Relaxed point defects in NaK3Se4Cu4 (P-3m1)

Each is one defect in a periodic cell, named by the atoms that it adds and removes. Nearby atoms may have rearranged, and its site needn't be the most stable one. Unless it was free, the lattice is the bulk crystal's, which may come from another functional.

Na in place of one Se atom (Cu28K21Na8Se27, charge -3), relaxed in r2SCAN:
84
Lattice="8.2854 7.1754 0 -2.0714 10.7631 0 0 0 18.5479" pbc="T T T"
Na -2.023 10.67 0.02
Na -0.005 2.509 1.761
Cu 2.01 8.293 1.936
Cu 4.236 4.725 1.978
Cu 0.022 5.158 1.98
Se 2.184 5.921 2.004
Se 6.238 5.981 1.997
Cu 6.045 8.329 2.013
Se -0.014 9.469 1.989
Se 4.021 9.531 1.974
Cu 0.11 11.884 1.98
Cu 4.174 11.891 1.964
Se 2.179 13.131 2.008
Se 6.181 13.18 2
Cu 6.199 15.53 1.968
K 0.007 0.011 4.377
K 2.103 3.561 4.402
K 4.167 7.189 4.423
K 2.009 10.777 4.4
K 6.137 10.788 4.427
K 4.157 14.349 4.431
K 0.012 7.179 4.452
Cu -0.01 2.395 6.795
Se 4.149 4.778 6.847
Se 0.006 4.778 6.876
Cu 2.067 5.982 6.861
Cu 6.209 5.987 6.875
Se 2.074 8.367 6.86
Se 6.215 8.364 6.896
Cu -0.009 9.576 6.868
Cu 4.134 9.573 6.864
Se 0.001 11.952 6.9
Se 4.139 11.957 6.878
Cu 2.059 13.158 6.886
Cu 6.21 13.158 6.878
Se 6.217 15.543 6.854
K -0.002 0.011 9.279
K 2.063 3.585 9.275
K -0.005 7.178 9.278
K 4.142 7.173 9.279
K 2.07 10.763 9.284
K 6.225 10.759 9.274
K 4.14 14.357 9.28
Se -0.006 2.401 11.688
Cu 0.002 4.784 11.71
Cu 4.142 4.782 11.689
Se 2.063 5.987 11.685
Se 6.206 5.989 11.701
Cu 2.074 8.372 11.679
Cu 6.217 8.37 11.71
Se -0.01 9.576 11.689
Se 4.14 9.576 11.68
Cu 0.004 11.96 11.701
Cu 4.15 11.958 11.693
Se 2.066 13.167 11.701
Se 6.208 13.163 11.693
Cu 6.214 15.55 11.681
K -0.004 0.038 14.134
K 2.034 3.573 14.142
K -0.005 7.185 14.102
K 4.13 7.169 14.107
K 6.257 10.74 14.149
K 2.089 10.755 14.091
K 4.146 14.358 14.105
Se 0.006 11.951 16.438
Se 0.009 4.773 16.523
Se 4.154 4.772 16.5
Se 2.071 8.36 16.486
Se 6.219 8.368 16.486
Cu 0 9.581 16.506
Cu 4.135 9.561 16.535
Se 4.15 11.956 16.483
Cu 2.068 13.144 16.512
Cu 6.227 13.16 16.541
Se 6.212 15.548 16.485
Cu 2.06 5.976 16.556
Cu 6.204 5.997 16.555
Cu 0.004 2.39 16.974
Na 2.247 3.581 18.543
Na -0.007 7.228 18.463
Na 4.152 7.177 18.511
Na 2.029 10.768 18.519
Na 6.057 10.807 18.514
Na 4.163 14.324 18.527

Cu in place of one Se atom (Cu29K21Na7Se27, charge -1), relaxed in r2SCAN:
84
Lattice="8.2854 7.1754 0 -2.0714 10.7631 0 0 0 18.5479" pbc="T T T"
Na -0.007 7.178 0.03
Na 4.137 7.187 0.031
Na 2.051 10.77 0.036
Na 4.159 14.342 0.032
Na 2.111 3.546 0.068
Na -2.029 10.784 0.07
Na 6.18 10.761 0.065
Cu 0.059 2.358 1.866
Cu -0.063 4.755 1.932
Cu 4.204 4.799 1.95
Cu 6.208 8.496 1.949
Cu 0.001 11.994 1.887
Se 2.056 5.882 1.987
Se 6.237 6.087 1.985
Cu 2.023 8.285 1.956
Se 0.007 9.529 1.988
Se 4.045 9.54 1.991
Cu 4.166 11.921 1.96
Se 2.164 13.175 1.996
Se 6.199 13.194 1.997
Cu 6.198 15.563 1.953
K 0.021 0.085 4.306
K 2.039 3.528 4.312
K -0.005 7.154 4.378
K 4.142 7.188 4.372
K 2.023 10.787 4.359
K 6.183 10.769 4.355
K 4.153 14.375 4.385
Cu -0.019 2.407 6.834
Se -0.004 4.783 6.845
Se 4.14 4.785 6.832
Cu 2.056 5.988 6.825
Cu 6.202 5.998 6.827
Se 2.065 8.371 6.844
Se 6.21 8.373 6.849
Cu -0.02 9.584 6.831
Cu 4.122 9.583 6.833
Cu 2.051 13.171 6.834
Cu 6.196 13.168 6.836
Se 6.212 15.55 6.837
Se -0.006 11.961 6.854
Se 4.135 11.962 6.853
K 0 0.001 9.255
K 2.073 3.587 9.254
K -0.002 7.175 9.253
K 4.144 7.174 9.253
K 2.069 10.762 9.257
K 6.214 10.762 9.255
K 4.143 14.355 9.254
Se 0.005 2.391 11.694
Cu 0.018 4.769 11.699
Cu 4.161 4.77 11.701
Se 2.076 5.978 11.7
Se 6.219 5.979 11.698
Cu 2.09 8.356 11.7
Cu 6.233 8.357 11.699
Se 0.004 9.565 11.696
Se 4.148 9.566 11.698
Cu 0.019 11.944 11.7
Cu 4.161 11.944 11.701
Se 2.076 13.155 11.695
Se 6.219 13.153 11.7
Cu 6.232 15.531 11.7
K 0.003 0.005 14.15
K 0.003 7.166 14.147
K 4.155 7.172 14.149
K 2.08 10.757 14.135
K 4.147 14.351 14.144
K 2.066 3.581 14.153
K 6.235 10.751 14.158
Se 4.153 4.778 16.533
Se 2.076 8.36 16.512
Se 6.223 8.368 16.541
Se 0.014 11.949 16.49
Se 4.15 11.951 16.51
Se 6.22 15.54 16.525
Se 0.008 4.773 16.556
Cu 2.064 5.98 16.611
Cu 6.211 5.993 16.611
Cu -0.006 9.575 16.585
Cu 4.134 9.573 16.597
Cu 2.068 13.161 16.583
Cu 6.21 13.159 16.6
Cu 0.003 2.395 16.691
